Relaxed structures from a DFT study of interstitial H in amorphous In-Ga oxide (In:Ga = 2:1)

They can include metastable forms and reference structures, such as a clean host or a free molecule. Learned potentials proposed many of the starting structures, and made any amorphous part.

A periodic cell (Ga24HIn48O108, charge +1), relaxed in r2SCAN:
181
Lattice="13.2524 0 0 0 13.2524 0 0 0 13.2524" pbc="T T T"
O 9.76 6.728 0.022
O 13.161 0.958 0.166
O 6.662 10.903 0.168
O 11.854 4.694 0.538
Ga 0.027 5.872 0.513
O 10.511 2.274 0.551
Ga 12.28 2.78 0.626
O 2 3.987 0.55
Ga 10.032 4.972 0.724
O 11.687 11.503 0.678
In 4.038 0.199 0.816
Ga 3.744 7.516 0.846
O 4.817 9.053 0.78
O 9.466 9.575 0.884
O 0.914 10.023 0.99
O 3.133 11.607 1.008
O 7.352 6.872 1.204
O 8.399 12.799 1.278
Ga 12.406 13.017 1.331
O 4.491 5.941 1.411
O 2.7 1.688 1.47
In 3.818 3.862 1.54
In 9.186 7.772 1.869
In 9.883 11.346 1.887
O 7.562 2.534 1.958
In 9.341 1.277 2.102
O 0.852 6.164 2.098
Ga 1.661 11.307 2.084
In 0.74 8.257 2.183
In 6.589 11.418 2.199
O 12.937 2.592 2.349
O 9.604 5.346 2.446
Ga 5.985 6.542 2.371
O 2.873 8.253 2.361
O 5.362 13.173 2.389
O 11.055 0.031 2.573
O 11.374 7.761 2.648
O 0.517 12.726 2.611
In 1.386 1.51 3.141
O 4.667 3.039 3.199
O 8.218 10.691 3.234
Ga 4.149 9.154 3.405
In 6.248 1.584 3.454
O 5.651 7.959 3.486
In 8.236 4.271 3.608
O 6.353 5.22 3.611
O 5.214 10.648 3.589
O 2.572 10.877 3.581
O 10.043 2.687 3.725
O 10.912 10.784 3.748
O 0.191 9.446 3.825
Ga 11.877 2.928 3.866
In 1.102 5.102 3.932
O 8.887 7.667 3.902
Ga 11.638 9.109 3.891
O 8.683 0.339 4.088
In 10.771 6.219 4.09
O 12.256 4.69 4.228
In 4.074 12.327 4.212
O 3.318 5.524 4.281
Ga 4.835 4.461 4.418
In 12.084 12.538 4.364
O 2.7 0.629 4.477
O 1.609 3.163 4.486
O 12.554 1.389 4.775
O 7.45 2.756 4.811
O 5.694 0.195 4.895
In 7.225 8.286 4.874
In 9.014 11.594 4.91
O 0.871 6.899 4.977
Ga 9.009 1.828 5.122
O 9.393 5.135 5.231
O 3.482 8.854 5.193
In 1.571 10.254 5.307
O 11.315 7.971 5.391
In 3.019 2.227 5.808
In 2.814 6.94 5.75
O 0.174 11.778 5.791
O 4.685 3.478 5.925
O 10.71 12.242 6.05
O 8.925 9.824 6.212
O 3.209 11.499 6.168
O 7.004 6.579 6.263
O 6.368 9.447 6.297
O 9.834 1.744 6.749
Ga 8.678 5.9 6.701
In 13.089 7.586 6.7
O 8.099 12.315 6.721
In 6.178 0.15 6.829
In 12.838 1.467 6.823
Ga 10.235 8.709 6.774
In 4.45 9.907 6.803
O 1.382 8.958 6.993
O 4.205 1.075 7.266
Ga 7.469 10.594 7.338
O 1.582 1.446 7.405
O 1.472 5.818 7.423
O 4.046 6.608 7.389
Ga 9.843 13.219 7.427
O 12.242 3.34 7.458
O 11.824 9.202 7.646
In 12.428 11.525 7.611
Ga 5.851 6.479 7.702
O 9.305 7.403 7.665
O 5.684 11.563 7.664
In 2.763 12.832 7.701
O 6.961 1.736 7.811
O 12.012 6.179 7.811
In 5.223 2.959 7.922
Ga 13.237 4.829 7.947
O 11.761 0.267 8.08
O 9.24 4.822 8.117
O 3.244 3.771 8.293
O 6.223 4.767 8.291
In 10.352 3.032 8.407
Ga 2.94 5.64 8.626
O 1.167 11.568 8.615
O 3.901 9.705 8.795
In 1.786 9.51 9.028
O 6.134 7.573 9.138
O 7.471 10.156 9.114
O 9.148 13.246 9.118
O 11.117 11.06 9.185
In 1.895 2.593 9.31
In 10.521 6.149 9.328
O 0.668 4.284 9.578
Ga 11.58 9.357 9.615
In 7.669 4.554 9.697
O 2.369 7.585 9.721
In 8.053 8.265 9.723
In 5.419 11.051 9.696
O 3.561 12.646 9.672
In 7.49 1.131 9.76
O 8.784 2.804 9.809
O 10.254 8.16 10.025
O 5.574 2.38 10.066
O 3.916 5.681 10.221
O 0.023 8.979 10.215
O 0.885 1.11 10.347
O 11.056 4.046 10.292
O 8.565 6.28 10.478
In 4.441 7.755 10.469
In 10.536 12.497 10.505
O 6.308 12.767 10.573
In 1.636 12.407 10.653
O 12.166 6.344 10.799
In 4.524 0.802 10.998
O 11.008 1.199 10.998
Ga 12.783 4.526 11.042
O 3.048 2.687 11.089
In 4.657 4.054 11.181
In 1.046 7.385 11.337
O 12.743 12.319 11.34
O 4.865 9.857 11.365
Ga 12.712 1.001 11.521
O 1.712 10.523 11.526
O 6.669 4.511 11.554
In 9.807 2.711 11.731
O 7.952 8.892 11.821
O 11.137 9.694 11.823
O 9.147 11.755 11.855
O 8.066 1.456 11.977
O 13.064 2.953 12.113
O 5.792 7.405 12.084
In 11.155 7.626 12.092
O 2.837 0.235 12.236
O 0.903 5.448 12.17
In 7.563 6.283 12.412
Ga 9.307 10.027 12.363
In 12.96 10.541 12.521
O 2.76 7.919 12.579
In 7.39 12.728 12.569
In 1.877 2.099 12.744
Ga 6.17 9.208 12.664
O 5.647 0.755 12.882
O 8.774 4.2 12.917
In 3.234 10.055 12.862
H 1.862 4.652 13.065
In 6.91 2.784 13.151
O 4.923 3.365 13.174
O 12.983 7.672 13.236

A periodic cell (Ga24HIn48O108, charge +1), relaxed in HSE06:
181
Lattice="13.2524 0 0 0 13.2524 0 0 0 13.2524" pbc="T T T"
O 9.751 6.731 0.019
O 13.158 0.962 0.173
O 6.652 10.92 0.171
O 10.508 2.269 0.549
O 2.033 3.985 0.515
Ga 0.007 5.889 0.529
Ga 12.269 2.787 0.63
O 11.842 4.701 0.561
Ga 10.016 4.975 0.718
O 11.648 11.559 0.679
In 4.032 0.179 0.799
O 4.827 9.048 0.754
Ga 3.746 7.532 0.892
O 9.445 9.592 0.895
O 3.116 11.592 0.991
O 0.829 10.055 1.058
O 7.348 6.856 1.186
O 8.418 12.813 1.26
O 2.712 1.685 1.441
O 4.493 5.952 1.43
Ga 12.397 13.045 1.358
In 3.845 3.87 1.488
O 7.551 2.508 1.942
In 9.167 7.781 1.856
In 9.877 11.36 1.896
In 9.339 1.28 2.106
O 0.834 6.184 2.118
Ga 1.659 11.327 2.09
In 0.783 8.273 2.178
In 6.58 11.428 2.196
O 12.936 2.577 2.348
O 9.579 5.325 2.442
Ga 5.998 6.538 2.375
O 2.893 8.272 2.402
O 5.354 13.175 2.371
O 11.056 0.048 2.603
O 0.524 12.754 2.609
O 11.316 7.759 2.651
In 1.413 1.531 3.111
O 4.666 3.065 3.161
O 8.216 10.744 3.228
In 6.228 1.598 3.43
Ga 4.164 9.15 3.445
O 5.661 7.961 3.483
In 8.227 4.285 3.63
O 6.343 5.221 3.624
O 5.192 10.664 3.574
O 2.546 10.9 3.599
O 10.043 2.69 3.724
O 10.929 10.785 3.738
Ga 11.877 2.922 3.861
In 1.095 5.101 3.946
O 8.839 7.658 3.875
Ga 11.637 9.102 3.879
O 0.2 9.36 3.866
O 8.699 0.342 4.093
In 10.764 6.213 4.059
O 12.249 4.69 4.197
In 4.061 12.337 4.207
O 3.299 5.534 4.314
O 2.712 0.65 4.446
Ga 4.805 4.46 4.408
In 12.068 12.556 4.384
O 1.613 3.161 4.478
O 12.532 1.399 4.803
O 7.453 2.749 4.782
O 5.691 0.202 4.864
In 7.214 8.263 4.883
In 9.013 11.606 4.909
Ga 9.014 1.832 5.113
O 0.864 6.837 5.062
O 9.4 5.153 5.223
O 3.485 8.85 5.219
In 1.562 10.254 5.312
O 11.295 7.967 5.381
In 3.009 2.209 5.811
In 2.802 6.944 5.784
O 0.144 11.745 5.787
O 4.671 3.457 5.907
O 10.696 12.255 6.044
O 8.924 9.832 6.204
O 3.199 11.511 6.163
O 7.035 6.578 6.276
O 6.366 9.465 6.264
Ga 8.715 5.916 6.702
In 13.052 7.614 6.695
O 8.095 12.31 6.71
In 6.18 0.131 6.788
In 12.844 1.502 6.83
O 9.816 1.764 6.756
Ga 10.23 8.724 6.761
In 4.463 9.941 6.782
O 1.372 8.944 6.994
O 4.206 1.045 7.23
Ga 7.471 10.592 7.322
O 1.579 1.431 7.418
O 4.077 6.549 7.37
Ga 9.848 13.238 7.417
O 12.247 3.364 7.468
O 1.526 5.774 7.485
O 11.81 9.222 7.63
In 12.444 11.547 7.624
Ga 5.877 6.445 7.695
O 9.333 7.409 7.66
O 5.694 11.57 7.654
In 2.775 12.821 7.715
O 6.954 1.691 7.801
O 12.054 6.201 7.849
In 5.251 2.916 7.891
Ga 0.005 4.84 7.984
O 11.772 0.278 8.05
O 9.264 4.843 8.124
O 3.271 3.662 8.283
O 6.234 4.731 8.286
In 10.359 3.054 8.405
Ga 3.025 5.503 8.565
O 1.177 11.56 8.625
O 3.908 9.748 8.75
In 1.8 9.505 9.015
O 6.158 7.55 9.119
O 7.452 10.132 9.09
O 9.159 13.238 9.109
O 11.168 11.069 9.205
In 1.887 2.56 9.333
In 10.53 6.167 9.336
O 0.658 4.233 9.6
Ga 11.6 9.352 9.602
In 7.497 1.117 9.745
In 7.689 4.557 9.688
In 8.058 8.273 9.738
In 5.427 11.049 9.68
O 3.542 12.658 9.681
O 8.781 2.8 9.787
O 2.442 7.712 9.868
O 5.574 2.352 10.048
O 10.257 8.179 10.025
O 3.913 5.649 10.181
O 0.033 8.933 10.173
O 11.053 4.023 10.295
O 0.888 1.1 10.391
In 4.483 7.73 10.429
O 8.566 6.29 10.471
In 10.529 12.492 10.504
O 6.31 12.76 10.56
In 1.629 12.396 10.671
O 12.124 6.322 10.82
In 4.533 0.788 10.996
O 11.003 1.183 11.013
O 3.059 2.68 11.088
In 4.678 4.027 11.144
Ga 12.777 4.523 11.056
O 4.86 9.863 11.348
In 1.061 7.423 11.388
O 12.735 12.32 11.352
Ga 12.7 0.988 11.546
O 6.675 4.522 11.518
O 1.665 10.545 11.594
In 9.805 2.7 11.718
O 7.95 8.917 11.817
O 9.137 11.748 11.835
O 11.145 9.684 11.855
O 8.058 1.455 11.958
O 5.803 7.417 12.044
O 13.063 2.959 12.132
In 11.154 7.625 12.098
O 2.846 0.239 12.231
O 0.882 5.473 12.185
In 7.55 6.274 12.398
Ga 9.314 10.034 12.374
Ga 6.167 9.223 12.645
In 12.929 10.577 12.569
In 7.393 12.728 12.566
In 1.877 2.094 12.73
O 2.671 7.951 12.72
In 3.241 10.044 12.845
O 5.641 0.74 12.872
O 8.775 4.188 12.903
In 6.928 2.771 13.145
O 4.97 3.392 13.146
H 1.854 4.659 13.053
O 12.961 7.676 13.245

A periodic cell (Ga24HIn48O108, charge +1), relaxed in r2SCAN:
181
Lattice="13.2524 0 0 0 13.2524 0 0 0 13.2524" pbc="T T T"
O 4.891 3.32 0.036
O 9.802 6.747 0.05
O 13.162 0.948 0.153
O 6.7 10.916 0.168
O 10.502 2.239 0.54
O 12.005 4.654 0.512
Ga 12.266 2.719 0.619
Ga 0.585 5.26 0.568
Ga 10.173 5.001 0.709
O 11.747 11.422 0.705
In 4.107 0.236 0.825
Ga 3.805 7.533 0.794
O 4.843 9.088 0.78
O 9.497 9.563 0.83
O 1.798 3.907 0.873
O 1.122 10.155 0.905
O 3.291 11.633 1.063
O 7.36 6.858 1.222
O 8.433 12.802 1.267
Ga 12.437 12.97 1.31
O 4.486 5.936 1.395
O 2.745 1.643 1.5
In 3.736 3.876 1.62
In 9.175 7.794 1.886
In 0.733 8.31 1.945
In 9.906 11.324 1.864
O 7.586 2.554 1.978
In 9.359 1.264 2.11
O 0.815 6.232 2.073
Ga 1.761 11.389 2.087
In 6.596 11.407 2.198
O 2.874 8.269 2.278
O 12.878 2.512 2.359
O 9.667 5.31 2.432
Ga 5.974 6.527 2.373
O 5.428 13.19 2.411
O 11.072 0 2.548
O 11.305 7.778 2.617
O 0.552 12.741 2.596
In 1.376 1.528 3.126
O 8.247 10.689 3.198
O 4.656 3.047 3.264
Ga 4.128 9.166 3.371
In 6.263 1.601 3.475
O 5.616 7.947 3.477
In 8.257 4.275 3.583
O 6.363 5.223 3.624
O 5.241 10.641 3.615
O 2.617 10.864 3.582
O 10.045 2.669 3.74
O 0.226 9.422 3.683
O 10.924 10.772 3.745
Ga 11.682 9.104 3.846
Ga 11.877 2.92 3.883
In 1.106 5.146 3.914
O 8.812 7.607 3.91
O 8.645 0.348 4.087
In 10.78 6.215 4.072
O 12.27 4.685 4.219
In 4.092 12.324 4.232
O 3.333 5.557 4.29
O 1.637 3.19 4.436
In 12.08 12.539 4.352
O 2.674 0.605 4.465
Ga 4.847 4.485 4.459
O 12.557 1.383 4.8
O 7.45 2.786 4.821
O 5.621 0.283 4.948
In 7.161 8.21 4.903
In 9.01 11.591 4.891
O 0.852 6.91 4.993
Ga 8.995 1.833 5.128
O 9.396 5.133 5.23
O 3.473 8.848 5.175
In 1.558 10.204 5.253
O 11.314 7.972 5.352
In 3.047 2.212 5.741
O 0.152 11.706 5.745
In 2.79 6.949 5.768
O 4.623 3.556 6.002
O 10.692 12.255 6.028
O 8.891 9.829 6.18
O 3.185 11.496 6.172
O 6.931 6.485 6.311
O 6.336 9.364 6.352
Ga 8.663 5.892 6.694
In 13.054 7.58 6.714
Ga 10.204 8.702 6.724
O 8.077 12.312 6.715
In 12.849 1.474 6.845
O 9.8 1.742 6.762
In 4.42 9.904 6.801
In 6.175 0.166 6.861
O 1.383 8.932 6.972
O 4.184 1.108 7.297
Ga 7.452 10.577 7.316
O 1.6 1.52 7.39
O 12.196 3.34 7.446
O 1.396 5.814 7.393
Ga 9.843 13.213 7.425
O 3.986 6.619 7.46
O 9.247 7.418 7.615
O 11.782 9.208 7.602
In 12.42 11.5 7.577
O 5.666 11.552 7.64
In 2.734 12.855 7.69
O 6.927 1.769 7.848
O 11.953 6.185 7.833
Ga 5.795 6.467 7.761
Ga 13.169 4.828 7.942
In 5.167 2.974 7.972
O 11.764 0.248 8.06
O 9.186 4.829 8.137
In 10.32 3.043 8.401
O 3.266 3.908 8.511
O 6.063 4.792 8.511
O 1.157 11.576 8.577
Ga 2.792 5.744 8.671
O 3.888 9.665 8.811
In 1.778 9.511 8.999
O 9.156 0.006 9.12
O 7.439 10.139 9.094
O 11.097 11.071 9.144
O 6.059 7.553 9.212
In 1.876 2.631 9.347
In 10.498 6.142 9.384
O 0.642 4.324 9.569
Ga 11.522 9.36 9.596
In 7.658 4.539 9.736
O 2.362 7.474 9.684
In 8.021 8.255 9.719
In 5.419 11.047 9.68
O 3.558 12.609 9.656
In 7.492 1.122 9.778
O 8.78 2.802 9.825
O 10.204 8.148 9.985
O 5.536 2.328 10.099
O 0.006 8.942 10.056
O 0.868 1.07 10.247
O 11.06 4.066 10.284
O 8.519 6.275 10.499
In 4.402 7.857 10.548
In 10.568 12.498 10.494
O 3.69 5.631 10.626
In 1.627 12.378 10.643
O 6.311 12.754 10.568
O 12.124 6.372 10.873
In 4.501 0.731 11.005
O 11.039 1.201 10.998
Ga 12.788 4.573 11.067
O 3.003 2.688 11.157
H 2.892 5.644 11.194
In 4.694 3.921 11.27
In 0.976 7.499 11.358
O 4.877 9.894 11.38
O 1.756 10.438 11.411
O 12.776 12.291 11.363
Ga 12.755 0.997 11.493
O 6.672 4.462 11.631
In 9.823 2.711 11.737
O 11.09 9.741 11.7
O 7.932 8.908 11.803
O 9.156 11.783 11.837
O 8.071 1.476 11.99
O 13.111 2.953 12.089
O 1.01 5.521 12.058
O 5.789 7.405 12.119
O 2.813 0.221 12.247
In 11.199 7.692 12.182
Ga 9.293 10.044 12.315
In 7.581 6.272 12.447
O 2.851 7.929 12.483
In 12.974 10.44 12.515
In 7.418 12.74 12.575
Ga 6.185 9.231 12.669
In 1.883 2.141 12.835
O 5.677 0.766 12.862
O 8.864 4.243 12.919
In 3.208 10.1 12.891
O 13.066 8.192 13.058
In 6.922 2.785 13.201

A periodic cell (Ga24HIn48O108, charge +1), relaxed in HSE06:
181
Lattice="13.2524 0 0 0 13.2524 0 0 0 13.2524" pbc="T T T"
O 4.928 3.326 0.027
O 9.812 6.744 0.07
O 13.157 0.953 0.161
O 6.692 10.941 0.167
O 10.496 2.249 0.542
O 12.002 4.654 0.535
Ga 12.259 2.719 0.624
Ga 0.585 5.257 0.58
Ga 10.162 4.989 0.72
O 4.851 9.107 0.749
O 11.744 11.438 0.712
In 4.113 0.234 0.807
Ga 3.841 7.544 0.787
O 9.483 9.57 0.841
O 1.818 3.917 0.857
O 1.112 10.157 0.93
O 3.277 11.644 1.037
O 7.366 6.828 1.22
O 8.472 12.813 1.238
Ga 12.442 12.977 1.327
O 4.496 5.943 1.397
O 2.755 1.646 1.47
In 3.755 3.883 1.581
In 9.158 7.798 1.887
In 9.91 11.33 1.868
O 7.58 2.531 1.965
In 0.785 8.308 1.952
In 9.364 1.263 2.113
O 0.817 6.232 2.087
Ga 1.768 11.402 2.083
In 6.591 11.421 2.191
O 2.904 8.276 2.267
O 12.886 2.504 2.361
O 9.65 5.282 2.442
Ga 5.985 6.515 2.38
O 5.431 13.199 2.391
O 11.083 0.005 2.562
O 11.254 7.766 2.633
O 0.572 12.759 2.585
In 1.402 1.543 3.095
O 4.657 3.071 3.23
O 8.246 10.743 3.188
Ga 4.133 9.163 3.384
In 6.244 1.613 3.457
O 5.617 7.946 3.466
In 8.245 4.28 3.6
O 6.35 5.222 3.645
O 5.217 10.657 3.581
O 2.603 10.873 3.586
O 10.051 2.668 3.739
O 0.231 9.363 3.693
O 10.937 10.768 3.736
Ga 11.679 9.094 3.84
Ga 11.882 2.913 3.882
In 1.095 5.143 3.93
O 8.766 7.611 3.897
O 8.671 0.346 4.083
In 10.766 6.206 4.064
O 12.26 4.684 4.206
In 4.083 12.329 4.228
O 3.315 5.561 4.322
O 2.692 0.626 4.432
O 1.63 3.186 4.429
In 12.056 12.552 4.371
Ga 4.816 4.479 4.457
O 12.533 1.387 4.829
O 7.454 2.769 4.795
O 5.627 0.274 4.92
In 7.132 8.18 4.912
In 9.004 11.599 4.891
O 0.848 6.869 5.046
Ga 9.004 1.829 5.115
O 9.38 5.152 5.229
O 3.471 8.847 5.182
In 1.546 10.207 5.247
O 11.305 7.969 5.352
In 3.016 2.199 5.749
O 0.119 11.674 5.737
In 2.781 6.956 5.789
O 4.6 3.525 5.988
O 10.674 12.268 6.019
O 8.904 9.856 6.191
O 3.174 11.511 6.162
O 6.927 6.496 6.334
O 6.332 9.408 6.299
Ga 8.665 5.911 6.7
In 13.032 7.584 6.721
Ga 10.203 8.715 6.722
O 8.063 12.322 6.702
In 6.163 0.165 6.832
O 9.776 1.762 6.769
In 4.425 9.934 6.777
In 12.846 1.502 6.858
O 1.368 8.927 6.956
O 4.169 1.096 7.274
Ga 7.45 10.586 7.295
O 1.59 1.516 7.403
O 1.392 5.817 7.447
Ga 9.844 13.231 7.412
O 12.188 3.356 7.462
O 3.987 6.595 7.458
O 9.241 7.433 7.596
O 11.778 9.219 7.6
In 12.435 11.507 7.589
O 5.66 11.567 7.629
In 2.742 12.847 7.702
Ga 5.791 6.447 7.778
O 6.89 1.746 7.85
O 11.954 6.201 7.866
O 11.769 0.244 8.031
In 5.15 2.962 7.964
Ga 13.161 4.842 7.978
O 9.19 4.859 8.151
In 10.306 3.08 8.39
O 3.26 3.891 8.524
O 6.077 4.766 8.499
O 1.17 11.566 8.579
Ga 2.808 5.733 8.68
O 3.879 9.698 8.767
In 1.791 9.493 8.97
O 7.406 10.12 9.064
O 9.161 13.249 9.108
O 6.058 7.536 9.224
O 11.176 11.072 9.189
In 1.869 2.632 9.374
In 10.489 6.166 9.409
O 0.618 4.3 9.591
Ga 11.547 9.339 9.6
In 7.662 4.545 9.737
O 2.413 7.485 9.707
In 8.016 8.266 9.729
In 5.424 11.041 9.658
O 3.55 12.613 9.659
In 7.493 1.114 9.758
O 8.77 2.801 9.805
O 10.186 8.176 9.955
O 0.036 8.894 10.027
O 5.511 2.308 10.092
O 0.874 1.069 10.274
O 11.044 4.053 10.291
O 8.506 6.285 10.504
In 10.56 12.499 10.485
O 3.701 5.609 10.632
In 4.423 7.838 10.57
In 1.628 12.371 10.649
O 6.32 12.746 10.55
O 12.076 6.36 10.897
In 4.519 0.706 11.002
O 11.038 1.178 11.024
Ga 12.769 4.572 11.082
O 2.986 2.716 11.173
H 2.907 5.624 11.196
In 4.702 3.894 11.264
In 1.013 7.517 11.37
O 4.88 9.887 11.352
O 1.745 10.447 11.444
O 12.798 12.286 11.387
Ga 12.754 0.98 11.51
O 6.673 4.456 11.614
In 9.822 2.703 11.723
O 11.118 9.689 11.732
O 7.932 8.938 11.793
O 9.167 11.761 11.82
O 8.069 1.475 11.967
O 13.103 2.958 12.107
O 0.976 5.549 12.068
O 5.809 7.414 12.126
O 2.831 0.236 12.232
In 11.247 7.667 12.252
Ga 9.32 10.029 12.319
In 7.572 6.253 12.447
O 2.871 7.933 12.491
In 12.977 10.453 12.546
In 7.44 12.737 12.566
Ga 6.195 9.256 12.651
O 5.685 0.746 12.849
In 1.878 2.141 12.826
O 8.868 4.236 12.907
In 3.217 10.102 12.883
O 13.108 8.189 13.071
In 6.94 2.769 13.194

A periodic cell (Ga24HIn48O108, charge +1), relaxed in r2SCAN:
181
Lattice="13.2524 0 0 0 13.2524 0 0 0 13.2524" pbc="T T T"
O 9.798 6.744 0.02
O 13.147 0.903 0.172
O 6.592 10.898 0.175
O 10.473 2.208 0.536
Ga 12.238 2.673 0.625
O 11.964 4.608 0.56
Ga 0.526 5.25 0.58
Ga 10.148 4.992 0.691
O 4.688 9.039 0.691
O 11.78 11.336 0.744
In 4.079 0.266 0.837
O 1.793 3.941 0.845
O 9.442 9.577 0.85
O 1.167 10.076 0.9
Ga 3.713 7.499 1.031
O 3.249 11.675 1.107
O 7.335 6.909 1.177
O 8.384 12.762 1.291
Ga 12.441 12.912 1.312
O 2.723 1.683 1.49
O 4.507 5.924 1.481
In 3.728 3.87 1.587
In 9.192 7.772 1.848
In 9.902 11.311 1.889
O 7.569 2.55 1.951
In 0.623 8.289 1.96
In 9.336 1.247 2.096
O 0.811 6.227 2.078
Ga 1.732 11.325 2.123
In 6.604 11.427 2.213
O 12.885 2.495 2.354
O 9.642 5.357 2.407
Ga 6.021 6.534 2.397
O 2.81 8.268 2.434
O 5.414 13.201 2.4
O 11.057 13.223 2.524
O 11.388 7.803 2.594
O 0.541 12.703 2.622
In 1.374 1.521 3.131
O 4.663 3.062 3.226
O 8.222 10.666 3.244
In 6.25 1.617 3.46
O 5.645 7.989 3.455
Ga 4.111 9.182 3.46
In 8.277 4.262 3.57
O 6.39 5.22 3.63
O 5.231 10.654 3.615
O 2.622 10.857 3.618
O 10.045 2.675 3.712
O 0.226 9.454 3.705
O 10.91 10.779 3.768
Ga 11.877 2.927 3.863
In 1.119 5.148 3.923
O 8.877 7.647 3.876
Ga 11.682 9.123 3.863
In 10.802 6.229 4.046
O 8.69 0.338 4.083
O 12.276 4.693 4.179
In 4.093 12.341 4.231
O 3.327 5.559 4.317
Ga 4.848 4.488 4.433
In 12.081 12.543 4.354
O 2.695 0.63 4.46
O 1.617 3.188 4.458
O 12.544 1.385 4.785
O 7.465 2.772 4.806
In 7.233 8.323 4.849
O 5.685 0.238 4.911
In 9.019 11.6 4.908
Ga 9.014 1.83 5.118
O 0.851 6.882 5.054
O 9.433 5.126 5.195
O 3.478 8.838 5.237
O 11.33 7.98 5.348
In 1.56 10.219 5.295
In 3.029 2.234 5.774
In 2.789 6.934 5.823
O 0.162 11.736 5.763
O 4.658 3.528 5.959
O 10.707 12.26 6.047
O 7.005 6.553 6.212
O 8.896 9.82 6.178
O 3.194 11.503 6.182
O 6.358 9.434 6.305
Ga 8.692 5.89 6.65
In 13.059 7.624 6.732
Ga 10.221 8.714 6.716
O 8.095 12.315 6.724
In 6.186 0.161 6.837
In 12.835 1.496 6.828
O 9.817 1.748 6.753
In 4.447 9.923 6.808
O 1.381 8.963 7.017
O 4.2 1.085 7.257
Ga 7.458 10.596 7.332
O 1.585 1.484 7.387
O 12.213 3.372 7.424
Ga 9.847 13.224 7.44
O 1.498 5.818 7.495
O 4.048 6.61 7.452
O 9.316 7.389 7.593
O 11.782 9.241 7.604
In 12.426 11.541 7.593
Ga 5.871 6.455 7.651
O 5.672 11.574 7.657
In 2.745 12.858 7.698
O 6.95 1.743 7.837
O 12.014 6.192 7.819
In 5.212 2.95 7.937
Ga 13.23 4.837 7.948
O 11.764 0.287 8.072
O 9.216 4.827 8.103
O 6.185 4.769 8.332
In 10.338 3.043 8.4
O 3.267 3.754 8.394
O 1.165 11.59 8.607
Ga 2.961 5.596 8.67
O 3.938 9.66 8.806
O 9.14 0.023 9.128
O 6.176 7.583 9.054
In 1.782 9.556 9.061
O 7.455 10.182 9.115
O 11.047 11.116 9.116
In 1.858 2.584 9.34
In 10.486 6.171 9.301
O 0.615 4.253 9.574
Ga 11.486 9.418 9.587
In 7.659 4.554 9.708
In 8.041 8.287 9.72
In 5.41 11.095 9.693
O 3.559 12.643 9.672
In 7.479 1.141 9.787
O 8.775 2.811 9.812
O 2.345 7.687 9.851
O 10.194 8.177 9.958
O 5.546 2.393 10.089
O 13.196 9.054 10.128
O 0.854 1.053 10.28
O 11.039 4.031 10.302
O 3.86 5.745 10.309
In 4.486 7.852 10.303
O 8.538 6.286 10.474
In 10.513 12.486 10.518
O 6.282 12.791 10.597
In 1.637 12.385 10.674
O 12.077 6.378 10.782
In 4.485 0.82 11.009
O 11.019 1.163 11.037
O 3.009 2.703 11.131
Ga 12.738 4.52 11.051
In 4.629 4.068 11.194
In 0.834 7.401 11.259
O 4.836 9.893 11.357
O 1.802 10.434 11.447
O 12.782 12.248 11.375
Ga 12.736 0.951 11.52
O 6.658 4.495 11.589
In 9.8 2.698 11.734
O 11.019 9.776 11.7
O 7.911 8.913 11.808
O 9.099 11.802 11.87
O 8.043 1.478 11.99
O 5.777 7.423 11.99
O 13.079 2.902 12.106
O 0.826 5.47 12.058
In 11.136 7.704 12.095
H 3.046 6.639 12.214
O 2.813 0.245 12.256
Ga 9.248 10.062 12.339
In 7.557 6.287 12.406
In 12.971 10.382 12.486
Ga 6.128 9.201 12.629
In 7.355 12.748 12.595
O 2.695 7.398 12.713
In 1.863 2.178 12.81
O 5.648 0.817 12.88
O 8.836 4.237 12.911
In 3.252 10.206 12.896
O 13.015 8.18 12.998
In 6.878 2.82 13.159
O 4.855 3.405 13.21
